Relaxed structures from a DFT study of the reaction MoO2Cl2 → MoOCl2* + O* (dissociative adsorption) on bare Mo(110)

They can include metastable forms and reference structures, such as a clean host or a free molecule. Learned potentials proposed many of the starting structures, and made any amorphous part.

A slab (Cl2Mo65O2), relaxed in r2SCAN+rVV10 with the first 32 atoms held:
69
Lattice="10.8912 0 0 -3.6304 10.2683 0 0 0 25" pbc="T T F"
Mo 0.908 1.284 6
Mo 3.63 1.284 6
Mo 6.353 1.284 6
Mo 9.076 1.284 6
Mo 0 3.851 6
Mo 2.723 3.851 6
Mo 5.446 3.851 6
Mo 8.168 3.851 6
Mo -0.908 6.418 6
Mo 1.815 6.418 6
Mo 4.538 6.418 6
Mo 7.261 6.418 6
Mo -1.815 8.985 6
Mo 0.908 8.985 6
Mo 3.63 8.985 6
Mo 6.353 8.985 6
Mo 0 0 8.223
Mo 2.723 0 8.223
Mo 5.446 0 8.223
Mo 8.168 0 8.223
Mo -0.908 2.567 8.223
Mo 1.815 2.567 8.223
Mo 4.538 2.567 8.223
Mo 7.261 2.567 8.223
Mo -1.815 5.134 8.223
Mo 0.908 5.134 8.223
Mo 3.63 5.134 8.223
Mo 6.353 5.134 8.223
Mo -2.723 7.701 8.223
Mo 0 7.701 8.223
Mo 2.723 7.701 8.223
Mo 5.446 7.701 8.223
Mo 0.908 1.286 10.445
Mo 9.091 1.324 10.42
Mo 8.181 3.857 10.446
Mo 0.896 8.947 10.434
Mo 6.361 8.978 10.45
Mo 3.622 1.306 10.451
Mo 6.363 1.299 10.452
Mo 5.465 3.84 10.472
Mo 0.008 3.865 10.471
Mo 2.727 3.861 10.452
Mo -0.92 6.414 10.454
Mo 1.805 6.423 10.469
Mo 4.546 6.418 10.464
Mo 7.258 6.414 10.456
Mo -1.814 8.973 10.458
Mo 3.616 8.971 10.469
Mo 2.602 0.059 12.578
Mo 5.281 0.054 12.586
Mo 1.835 2.572 12.601
Mo 9.953 2.555 12.56
Mo 0.911 5.147 12.572
Mo 3.645 5.113 12.57
Mo 6.372 5.102 12.575
Mo 9.058 5.117 12.589
Mo -2.684 7.699 12.59
Mo 4.611 10.234 12.576
Mo -3.618 10.26 12.603
Mo 7.226 2.486 12.716
Mo 4.469 2.583 12.66
Mo 5.504 7.64 12.67
Mo 2.785 7.726 12.685
Mo 0.033 7.753 12.672
O 5.831 1.572 13.954
O 1.536 8.744 13.978
Mo 3.241 9.925 14.521
Cl 4.172 7.64 14.894
Cl 8.021 0.798 16.165

A slab (Cl2Mo65O2), relaxed in r2SCAN+rVV10 with the first 32 atoms held:
69
Lattice="10.8912 0 0 -3.6304 10.2683 0 0 0 25" pbc="T T F"
Mo 0.908 1.284 6
Mo 3.63 1.284 6
Mo 6.353 1.284 6
Mo 9.076 1.284 6
Mo 0 3.851 6
Mo 2.723 3.851 6
Mo 5.446 3.851 6
Mo 8.168 3.851 6
Mo -0.908 6.418 6
Mo 1.815 6.418 6
Mo 4.538 6.418 6
Mo 7.261 6.418 6
Mo -1.815 8.985 6
Mo 0.908 8.985 6
Mo 3.63 8.985 6
Mo 6.353 8.985 6
Mo 0 0 8.223
Mo 2.723 0 8.223
Mo 5.446 0 8.223
Mo 8.168 0 8.223
Mo -0.908 2.567 8.223
Mo 1.815 2.567 8.223
Mo 4.538 2.567 8.223
Mo 7.261 2.567 8.223
Mo -1.815 5.134 8.223
Mo 0.908 5.134 8.223
Mo 3.63 5.134 8.223
Mo 6.353 5.134 8.223
Mo -2.723 7.701 8.223
Mo 0 7.701 8.223
Mo 2.723 7.701 8.223
Mo 5.446 7.701 8.223
Mo 3.599 1.247 10.422
Mo 0.896 1.281 10.449
Mo 6.36 1.274 10.447
Mo 9.078 1.283 10.43
Mo 5.469 3.917 10.394
Mo 7.274 6.453 10.449
Mo 0.012 3.843 10.46
Mo 2.739 3.862 10.465
Mo 8.171 3.855 10.462
Mo -0.907 6.413 10.456
Mo 1.837 6.408 10.466
Mo 4.534 6.435 10.463
Mo -1.813 8.976 10.47
Mo 0.897 8.986 10.467
Mo 3.606 8.997 10.47
Mo 6.348 8.985 10.464
Mo 4.601 2.609 12.443
Mo 7.213 10.257 12.536
Mo 8.128 0.024 12.586
Mo 7.33 2.53 12.618
Mo 9.952 2.587 12.584
Mo -1.816 5.137 12.58
Mo 0.894 5.126 12.583
Mo 6.3 5.119 12.622
Mo 5.422 7.642 12.593
Mo -0.02 7.709 12.592
Mo 2.705 7.702 12.598
Mo 8.143 7.669 12.58
Mo -0.897 10.244 12.635
Mo 5.46 0.001 12.734
Mo 1.778 2.545 12.655
Mo 3.509 5.205 12.913
O 5.975 3.439 13.85
Mo 3.855 2.769 14.614
O 3.701 4.606 14.777
Cl 1.9 1.342 14.89
Cl 5.156 0.716 15.198

A slab (Cl2Mo65O2), relaxed in r2SCAN+rVV10 with the first 32 atoms held:
69
Lattice="10.8912 0 0 -3.6304 10.2683 0 0 0 25" pbc="T T F"
Mo 0.908 1.284 6
Mo 3.63 1.284 6
Mo 6.353 1.284 6
Mo 9.076 1.284 6
Mo 0 3.851 6
Mo 2.723 3.851 6
Mo 5.446 3.851 6
Mo 8.168 3.851 6
Mo -0.908 6.418 6
Mo 1.815 6.418 6
Mo 4.538 6.418 6
Mo 7.261 6.418 6
Mo -1.815 8.985 6
Mo 0.908 8.985 6
Mo 3.63 8.985 6
Mo 6.353 8.985 6
Mo 0 0 8.223
Mo 2.723 0 8.223
Mo 5.446 0 8.223
Mo 8.168 0 8.223
Mo -0.908 2.567 8.223
Mo 1.815 2.567 8.223
Mo 4.538 2.567 8.223
Mo 7.261 2.567 8.223
Mo -1.815 5.134 8.223
Mo 0.908 5.134 8.223
Mo 3.63 5.134 8.223
Mo 6.353 5.134 8.223
Mo -2.723 7.701 8.223
Mo 0 7.701 8.223
Mo 2.723 7.701 8.223
Mo 5.446 7.701 8.223
Mo 3.624 1.233 10.414
Mo 6.345 1.29 10.443
Mo 5.49 3.873 10.414
Mo 7.278 6.428 10.442
Mo -1.82 8.965 10.443
Mo 6.359 8.981 10.444
Mo 0.916 1.274 10.474
Mo 9.066 1.292 10.476
Mo 0.003 3.847 10.46
Mo 2.713 3.857 10.452
Mo 8.18 3.867 10.463
Mo -0.906 6.417 10.477
Mo 1.82 6.417 10.459
Mo 4.551 6.413 10.473
Mo 0.896 8.969 10.463
Mo 3.619 8.992 10.477
Mo 4.503 2.591 12.48
Mo -0.865 2.547 12.609
Mo 0.956 5.099 12.598
Mo 9.048 5.129 12.571
Mo -0.005 7.728 12.57
Mo 2.758 7.665 12.609
Mo 5.468 7.683 12.579
Mo 8.164 7.705 12.587
Mo 4.597 10.229 12.554
Mo -3.609 10.254 12.58
Mo 2.763 0.045 12.672
Mo 5.471 0.001 12.716
Mo 7.266 2.542 12.713
Mo 1.779 2.605 12.653
Mo 6.324 5.081 12.673
Mo 3.582 5.155 12.652
O 3.224 1.691 13.92
O 4.927 4.1 13.919
Mo 5.483 1.903 14.534
Cl 7.806 2.339 15.168
Cl 2.162 9.836 15.181

A slab (Cl2Mo65O2), relaxed in r2SCAN+rVV10 with the first 32 atoms held:
69
Lattice="10.8912 0 0 -3.6304 10.2683 0 0 0 25" pbc="T T F"
Mo 0.908 1.284 6
Mo 3.63 1.284 6
Mo 6.353 1.284 6
Mo 9.076 1.284 6
Mo 0 3.851 6
Mo 2.723 3.851 6
Mo 5.446 3.851 6
Mo 8.168 3.851 6
Mo -0.908 6.418 6
Mo 1.815 6.418 6
Mo 4.538 6.418 6
Mo 7.261 6.418 6
Mo -1.815 8.985 6
Mo 0.908 8.985 6
Mo 3.63 8.985 6
Mo 6.353 8.985 6
Mo 0 0 8.223
Mo 2.723 0 8.223
Mo 5.446 0 8.223
Mo 8.168 0 8.223
Mo -0.908 2.567 8.223
Mo 1.815 2.567 8.223
Mo 4.538 2.567 8.223
Mo 7.261 2.567 8.223
Mo -1.815 5.134 8.223
Mo 0.908 5.134 8.223
Mo 3.63 5.134 8.223
Mo 6.353 5.134 8.223
Mo -2.723 7.701 8.223
Mo 0 7.701 8.223
Mo 2.723 7.701 8.223
Mo 5.446 7.701 8.223
Mo 0.899 1.245 10.42
Mo -0.017 3.842 10.428
Mo 8.178 3.858 10.431
Mo 4.55 6.441 10.439
Mo -1.797 8.965 10.443
Mo 3.632 8.998 10.443
Mo 3.632 1.274 10.484
Mo 6.344 1.296 10.46
Mo 9.065 1.293 10.463
Mo 2.726 3.864 10.465
Mo 5.446 3.861 10.461
Mo -0.889 6.412 10.47
Mo 1.831 6.416 10.473
Mo 7.274 6.411 10.454
Mo 0.911 8.979 10.452
Mo 6.36 8.978 10.456
Mo 1.692 2.53 12.548
Mo -3.623 10.253 12.546
Mo 9.93 2.572 12.585
Mo -1.781 5.124 12.59
Mo 6.372 5.124 12.582
Mo -2.685 7.695 12.594
Mo 2.704 7.738 12.624
Mo 5.484 7.69 12.566
Mo -0.044 7.771 12.592
Mo 1.914 10.213 12.631
Mo 4.627 10.205 12.577
Mo 2.762 0.022 12.684
Mo 7.236 2.556 12.651
Mo 0.928 5.107 12.706
Mo 3.722 5.172 12.67
Mo 4.465 2.617 12.781
O 5.89 1.57 13.806
O 2.976 1.641 13.965
Mo 2.738 3.68 14.474
Cl 2.28 6.156 14.648
Cl 2.878 3.432 16.769

A slab (Cl2Mo65O2), relaxed in r2SCAN+rVV10 with the first 32 atoms held:
69
Lattice="10.8912 0 0 -3.6304 10.2683 0 0 0 25" pbc="T T F"
Mo 0.908 1.284 6
Mo 3.63 1.284 6
Mo 6.353 1.284 6
Mo 9.076 1.284 6
Mo 0 3.851 6
Mo 2.723 3.851 6
Mo 5.446 3.851 6
Mo 8.168 3.851 6
Mo -0.908 6.418 6
Mo 1.815 6.418 6
Mo 4.538 6.418 6
Mo 7.261 6.418 6
Mo -1.815 8.985 6
Mo 0.908 8.985 6
Mo 3.63 8.985 6
Mo 6.353 8.985 6
Mo 0 0 8.223
Mo 2.723 0 8.223
Mo 5.446 0 8.223
Mo 8.168 0 8.223
Mo -0.908 2.567 8.223
Mo 1.815 2.567 8.223
Mo 4.538 2.567 8.223
Mo 7.261 2.567 8.223
Mo -1.815 5.134 8.223
Mo 0.908 5.134 8.223
Mo 3.63 5.134 8.223
Mo 6.353 5.134 8.223
Mo -2.723 7.701 8.223
Mo 0 7.701 8.223
Mo 2.723 7.701 8.223
Mo 5.446 7.701 8.223
Mo 0.882 1.296 10.442
Mo 3.602 1.259 10.428
Mo 6.35 1.274 10.449
Mo -0.894 6.426 10.433
Mo 7.274 6.453 10.428
Mo 0.905 8.968 10.433
Mo 6.333 9.006 10.443
Mo 9.063 1.293 10.472
Mo -0.005 3.848 10.467
Mo 2.727 3.836 10.472
Mo 5.443 3.853 10.475
Mo 8.176 3.856 10.45
Mo 1.829 6.408 10.462
Mo 4.553 6.418 10.472
Mo -1.83 8.996 10.46
Mo 3.631 8.991 10.468
Mo 2.686 0.005 12.537
Mo 8.149 7.733 12.537
Mo 5.44 0.009 12.632
Mo 10.872 0.014 12.615
Mo -0.841 2.543 12.582
Mo 4.495 2.468 12.571
Mo 9.065 5.137 12.631
Mo 0.85 5.201 12.564
Mo 6.43 5.208 12.571
Mo -0.02 7.715 12.59
Mo 2.64 7.734 12.564
Mo 4.584 10.215 12.582
Mo 1.811 2.617 12.702
Mo 7.192 2.618 12.729
Mo 3.585 5.166 12.745
Mo 5.399 7.689 12.702
O 3.289 3.461 14.004
O 5.093 6.013 14.005
Mo 5.352 3.916 14.404
Cl 5.827 1.473 14.818
Cl 7.815 4.273 14.816

A slab (Cl2Mo65O2), relaxed in r2SCAN+rVV10 with the first 32 atoms held:
69
Lattice="10.8912 0 0 -3.6304 10.2683 0 0 0 25" pbc="T T F"
Mo 0.908 1.284 6
Mo 3.63 1.284 6
Mo 6.353 1.284 6
Mo 9.076 1.284 6
Mo 0 3.851 6
Mo 2.723 3.851 6
Mo 5.446 3.851 6
Mo 8.168 3.851 6
Mo -0.908 6.418 6
Mo 1.815 6.418 6
Mo 4.538 6.418 6
Mo 7.261 6.418 6
Mo -1.815 8.985 6
Mo 0.908 8.985 6
Mo 3.63 8.985 6
Mo 6.353 8.985 6
Mo 0 0 8.223
Mo 2.723 0 8.223
Mo 5.446 0 8.223
Mo 8.168 0 8.223
Mo -0.908 2.567 8.223
Mo 1.815 2.567 8.223
Mo 4.538 2.567 8.223
Mo 7.261 2.567 8.223
Mo -1.815 5.134 8.223
Mo 0.908 5.134 8.223
Mo 3.63 5.134 8.223
Mo 6.353 5.134 8.223
Mo -2.723 7.701 8.223
Mo 0 7.701 8.223
Mo 2.723 7.701 8.223
Mo 5.446 7.701 8.223
Mo 0.889 1.296 10.447
Mo 3.606 1.266 10.435
Mo 8.177 3.859 10.438
Mo -0.907 6.418 10.448
Mo 7.266 6.457 10.424
Mo 0.903 8.968 10.429
Mo 6.338 9.006 10.448
Mo 6.364 1.276 10.455
Mo 9.064 1.294 10.472
Mo 0 3.842 10.463
Mo 2.725 3.837 10.478
Mo 5.443 3.845 10.471
Mo 1.822 6.413 10.46
Mo 4.542 6.423 10.464
Mo -1.825 8.995 10.462
Mo 3.634 8.993 10.463
Mo 2.677 0.009 12.535
Mo 8.154 7.7 12.549
Mo 5.453 0.001 12.624
Mo 10.879 0.025 12.604
Mo 4.529 2.461 12.562
Mo -0.895 2.583 12.584
Mo 6.427 5.13 12.579
Mo 9.059 5.139 12.599
Mo 0.851 5.205 12.566
Mo -0.017 7.718 12.596
Mo 2.641 7.75 12.565
Mo 4.59 10.207 12.59
Mo 1.833 2.638 12.702
Mo 7.223 2.599 12.728
Mo 3.569 5.208 12.737
Mo 5.404 7.673 12.697
O 3.371 3.479 13.972
O 5.114 6.034 13.981
Mo 5.378 3.973 14.487
Cl 5.901 1.489 14.732
Cl 6.809 4.392 16.25

A slab (Cl2Mo65O2), relaxed in r2SCAN+rVV10 with the first 32 atoms held:
69
Lattice="10.8912 0 0 -3.6304 10.2683 0 0 0 25" pbc="T T F"
Mo 0.908 1.284 6
Mo 3.63 1.284 6
Mo 6.353 1.284 6
Mo 9.076 1.284 6
Mo 0 3.851 6
Mo 2.723 3.851 6
Mo 5.446 3.851 6
Mo 8.168 3.851 6
Mo -0.908 6.418 6
Mo 1.815 6.418 6
Mo 4.538 6.418 6
Mo 7.261 6.418 6
Mo -1.815 8.985 6
Mo 0.908 8.985 6
Mo 3.63 8.985 6
Mo 6.353 8.985 6
Mo 0 0 8.223
Mo 2.723 0 8.223
Mo 5.446 0 8.223
Mo 8.168 0 8.223
Mo -0.908 2.567 8.223
Mo 1.815 2.567 8.223
Mo 4.538 2.567 8.223
Mo 7.261 2.567 8.223
Mo -1.815 5.134 8.223
Mo 0.908 5.134 8.223
Mo 3.63 5.134 8.223
Mo 6.353 5.134 8.223
Mo -2.723 7.701 8.223
Mo 0 7.701 8.223
Mo 2.723 7.701 8.223
Mo 5.446 7.701 8.223
Mo 0.88 1.287 10.44
Mo 3.611 1.253 10.411
Mo 2.707 3.84 10.448
Mo -0.888 6.425 10.439
Mo 7.289 6.439 10.43
Mo 0.928 8.967 10.449
Mo 6.349 1.271 10.455
Mo 9.065 1.294 10.469
Mo -0.002 3.855 10.466
Mo 5.442 3.859 10.469
Mo 8.168 3.862 10.458
Mo 1.835 6.41 10.477
Mo 4.552 6.411 10.46
Mo -1.813 8.985 10.464
Mo 3.624 8.984 10.468
Mo 6.347 8.984 10.456
Mo 4.472 2.497 12.517
Mo -0.906 10.259 12.529
Mo 0.011 0.014 12.607
Mo -0.864 2.541 12.582
Mo -1.803 5.105 12.636
Mo 0.828 5.197 12.573
Mo 6.39 5.202 12.614
Mo -2.717 7.709 12.554
Mo 0.021 7.718 12.601
Mo 2.716 7.741 12.591
Mo 5.453 7.703 12.595
Mo 4.624 10.247 12.574
Mo 5.475 0.044 12.684
Mo 1.812 2.583 12.668
Mo 7.253 2.554 12.725
Mo 3.658 5.14 12.777
O 5.762 1.767 14.009
O 3.243 3.369 13.977
Mo 5.272 3.812 14.439
Cl 7.724 4.244 14.817
Cl 4.214 5.88 15.205

A slab (Cl2Mo65O2), relaxed in r2SCAN+rVV10 with the first 32 atoms held:
69
Lattice="10.8912 0 0 -3.6304 10.2683 0 0 0 25" pbc="T T F"
Mo 0.908 1.284 6
Mo 3.63 1.284 6
Mo 6.353 1.284 6
Mo 9.076 1.284 6
Mo 0 3.851 6
Mo 2.723 3.851 6
Mo 5.446 3.851 6
Mo 8.168 3.851 6
Mo -0.908 6.418 6
Mo 1.815 6.418 6
Mo 4.538 6.418 6
Mo 7.261 6.418 6
Mo -1.815 8.985 6
Mo 0.908 8.985 6
Mo 3.63 8.985 6
Mo 6.353 8.985 6
Mo 0 0 8.223
Mo 2.723 0 8.223
Mo 5.446 0 8.223
Mo 8.168 0 8.223
Mo -0.908 2.567 8.223
Mo 1.815 2.567 8.223
Mo 4.538 2.567 8.223
Mo 7.261 2.567 8.223
Mo -1.815 5.134 8.223
Mo 0.908 5.134 8.223
Mo 3.63 5.134 8.223
Mo 6.353 5.134 8.223
Mo -2.723 7.701 8.223
Mo 0 7.701 8.223
Mo 2.723 7.701 8.223
Mo 5.446 7.701 8.223
Mo 0.892 1.274 10.447
Mo 5.473 3.872 10.43
Mo 8.187 3.858 10.439
Mo -0.887 6.4 10.448
Mo -1.834 8.954 10.411
Mo 6.326 8.989 10.44
Mo 3.627 1.292 10.469
Mo 6.353 1.295 10.458
Mo 9.074 1.288 10.465
Mo 0.02 3.842 10.477
Mo 2.738 3.844 10.461
Mo 1.809 6.417 10.468
Mo 4.532 6.417 10.456
Mo 7.263 6.418 10.464
Mo 0.904 8.972 10.454
Mo 3.62 8.996 10.47
Mo 8.17 7.692 12.529
Mo -0.972 10.2 12.516
Mo 7.272 2.538 12.635
Mo 4.576 2.636 12.614
Mo 9.904 2.631 12.573
Mo 3.639 5.136 12.595
Mo 6.358 5.143 12.555
Mo -1.794 5.151 12.6
Mo 0.9 5.175 12.592
Mo 2.808 7.679 12.574
Mo 5.456 7.714 12.607
Mo 4.582 10.243 12.58
Mo -0.003 0.015 12.666
Mo 0.029 7.745 12.683
Mo 1.807 10.256 12.726
Mo 1.843 2.573 12.777
O 1.428 0.802 13.977
O 0.316 9.468 14.009
Mo 3.455 1.246 14.439
Cl 5.907 1.684 14.816
Cl 2.397 3.312 15.206

A slab (Cl2Mo65O2), relaxed in r2SCAN+rVV10 with the first 32 atoms held:
69
Lattice="10.8912 0 0 -3.6304 10.2683 0 0 0 25" pbc="T T F"
Mo 0.908 1.284 6
Mo 3.63 1.284 6
Mo 6.353 1.284 6
Mo 9.076 1.284 6
Mo 0 3.851 6
Mo 2.723 3.851 6
Mo 5.446 3.851 6
Mo 8.168 3.851 6
Mo -0.908 6.418 6
Mo 1.815 6.418 6
Mo 4.538 6.418 6
Mo 7.261 6.418 6
Mo -1.815 8.985 6
Mo 0.908 8.985 6
Mo 3.63 8.985 6
Mo 6.353 8.985 6
Mo 0 0 8.223
Mo 2.723 0 8.223
Mo 5.446 0 8.223
Mo 8.168 0 8.223
Mo -0.908 2.567 8.223
Mo 1.815 2.567 8.223
Mo 4.538 2.567 8.223
Mo 7.261 2.567 8.223
Mo -1.815 5.134 8.223
Mo 0.908 5.134 8.223
Mo 3.63 5.134 8.223
Mo 6.353 5.134 8.223
Mo -2.723 7.701 8.223
Mo 0 7.701 8.223
Mo 2.723 7.701 8.223
Mo 5.446 7.701 8.223
Mo 0.898 1.276 10.431
Mo 9.092 1.293 10.429
Mo 8.178 3.889 10.42
Mo 1.813 6.404 10.443
Mo 7.243 6.437 10.443
Mo 0.896 8.961 10.439
Mo 3.63 1.274 10.461
Mo 6.35 1.27 10.466
Mo 0.011 3.841 10.463
Mo 2.732 3.838 10.46
Mo 5.444 3.86 10.485
Mo -0.914 6.424 10.456
Mo 4.535 6.424 10.452
Mo -1.828 8.991 10.454
Mo 3.615 8.987 10.474
Mo 6.334 8.991 10.47
Mo 7.384 2.604 12.548
Mo 9.069 5.148 12.547
Mo 2.704 0.011 12.582
Mo 10.856 0.01 12.59
Mo -0.854 2.563 12.585
Mo 0.819 5.197 12.577
Mo 3.532 5.19 12.632
Mo 5.489 7.632 12.592
Mo -0.039 7.712 12.566
Mo 2.743 7.664 12.624
Mo 8.13 7.707 12.594
Mo 8.148 0.026 12.704
Mo 1.84 2.578 12.651
Mo 6.313 5.113 12.683
Mo 1.722 10.229 12.669
Mo 4.609 2.518 12.781
O 3.185 3.566 13.806
O 6.099 3.493 13.965
Mo 6.337 1.455 14.474
Cl 3.166 9.248 14.647
Cl 6.157 1.694 16.766

A slab (Cl2Mo65O2), relaxed in r2SCAN+rVV10 with the first 32 atoms held:
69
Lattice="10.8912 0 0 -3.6304 10.2683 0 0 0 25" pbc="T T F"
Mo 0.908 1.284 6
Mo 3.63 1.284 6
Mo 6.353 1.284 6
Mo 9.076 1.284 6
Mo 0 3.851 6
Mo 2.723 3.851 6
Mo 5.446 3.851 6
Mo 8.168 3.851 6
Mo -0.908 6.418 6
Mo 1.815 6.418 6
Mo 4.538 6.418 6
Mo 7.261 6.418 6
Mo -1.815 8.985 6
Mo 0.908 8.985 6
Mo 3.63 8.985 6
Mo 6.353 8.985 6
Mo 0 0 8.223
Mo 2.723 0 8.223
Mo 5.446 0 8.223
Mo 8.168 0 8.223
Mo -0.908 2.567 8.223
Mo 1.815 2.567 8.223
Mo 4.538 2.567 8.223
Mo 7.261 2.567 8.223
Mo -1.815 5.134 8.223
Mo 0.908 5.134 8.223
Mo 3.63 5.134 8.223
Mo 6.353 5.134 8.223
Mo -2.723 7.701 8.223
Mo 0 7.701 8.223
Mo 2.723 7.701 8.223
Mo 5.446 7.701 8.223
Mo 0.896 1.278 10.425
Mo 9.077 1.293 10.446
Mo 8.182 3.874 10.44
Mo 1.827 6.408 10.449
Mo 4.532 6.418 10.449
Mo 7.258 6.435 10.435
Mo 0.896 8.945 10.42
Mo 3.616 1.29 10.451
Mo 6.351 1.297 10.474
Mo 0.016 3.84 10.46
Mo 2.734 3.839 10.461
Mo 5.451 3.852 10.497
Mo -0.91 6.418 10.455
Mo -1.824 8.993 10.453
Mo 3.619 8.976 10.466
Mo 6.341 8.99 10.46
Mo -1.794 5.14 12.548
Mo 2.71 0.028 12.572
Mo 10.862 0.003 12.588
Mo -0.84 2.56 12.593
Mo 1.842 2.578 12.647
Mo 7.394 2.591 12.645
Mo 6.331 5.145 12.637
Mo 0.848 5.212 12.582
Mo 3.558 5.181 12.631
Mo 5.515 7.616 12.572
Mo -2.73 7.72 12.587
Mo -0.014 7.701 12.555
Mo 1.697 10.22 12.563
Mo 2.769 7.707 12.686
Mo 4.545 10.252 12.69
Mo 4.691 2.497 12.866
O 3.189 3.531 13.794
O 3.052 9.362 13.941
Mo 6.441 1.107 14.468
Cl 6.196 3.663 14.701
Cl 6.515 0.875 16.767

A slab (Cl2Mo65O2), relaxed in r2SCAN+rVV10 with the first 32 atoms held:
69
Lattice="10.8912 0 0 -3.6304 10.2683 0 0 0 25" pbc="T T F"
Mo 0.908 1.284 6
Mo 3.63 1.284 6
Mo 6.353 1.284 6
Mo 9.076 1.284 6
Mo 0 3.851 6
Mo 2.723 3.851 6
Mo 5.446 3.851 6
Mo 8.168 3.851 6
Mo -0.908 6.418 6
Mo 1.815 6.418 6
Mo 4.538 6.418 6
Mo 7.261 6.418 6
Mo -1.815 8.985 6
Mo 0.908 8.985 6
Mo 3.63 8.985 6
Mo 6.353 8.985 6
Mo 0 0 8.223
Mo 2.723 0 8.223
Mo 5.446 0 8.223
Mo 8.168 0 8.223
Mo -0.908 2.567 8.223
Mo 1.815 2.567 8.223
Mo 4.538 2.567 8.223
Mo 7.261 2.567 8.223
Mo -1.815 5.134 8.223
Mo 0.908 5.134 8.223
Mo 3.63 5.134 8.223
Mo 6.353 5.134 8.223
Mo -2.723 7.701 8.223
Mo 0 7.701 8.223
Mo 2.723 7.701 8.223
Mo 5.446 7.701 8.223
Mo 0.897 1.276 10.431
Mo 9.092 1.293 10.429
Mo 8.177 3.888 10.42
Mo 1.813 6.404 10.443
Mo 7.243 6.437 10.442
Mo 0.895 8.961 10.438
Mo 3.63 1.274 10.461
Mo 6.35 1.27 10.466
Mo 0.011 3.841 10.462
Mo 2.732 3.838 10.461
Mo 5.443 3.86 10.485
Mo -0.914 6.424 10.456
Mo 4.535 6.424 10.452
Mo -1.828 8.991 10.453
Mo 3.614 8.986 10.473
Mo 6.334 8.99 10.47
Mo 7.384 2.604 12.548
Mo 9.069 5.149 12.547
Mo 2.704 0.01 12.582
Mo 10.857 0.01 12.59
Mo -0.853 2.563 12.586
Mo 0.819 5.196 12.577
Mo 3.532 5.19 12.631
Mo 5.49 7.632 12.592
Mo -0.039 7.712 12.565
Mo 2.742 7.664 12.624
Mo 8.13 7.707 12.594
Mo 8.148 0.028 12.705
Mo 1.84 2.578 12.651
Mo 6.313 5.112 12.683
Mo 1.723 10.229 12.668
Mo 4.61 2.518 12.782
O 3.186 3.565 13.806
O 6.101 3.495 13.965
Mo 6.338 1.455 14.473
Cl 3.17 9.248 14.646
Cl 6.143 1.688 16.764
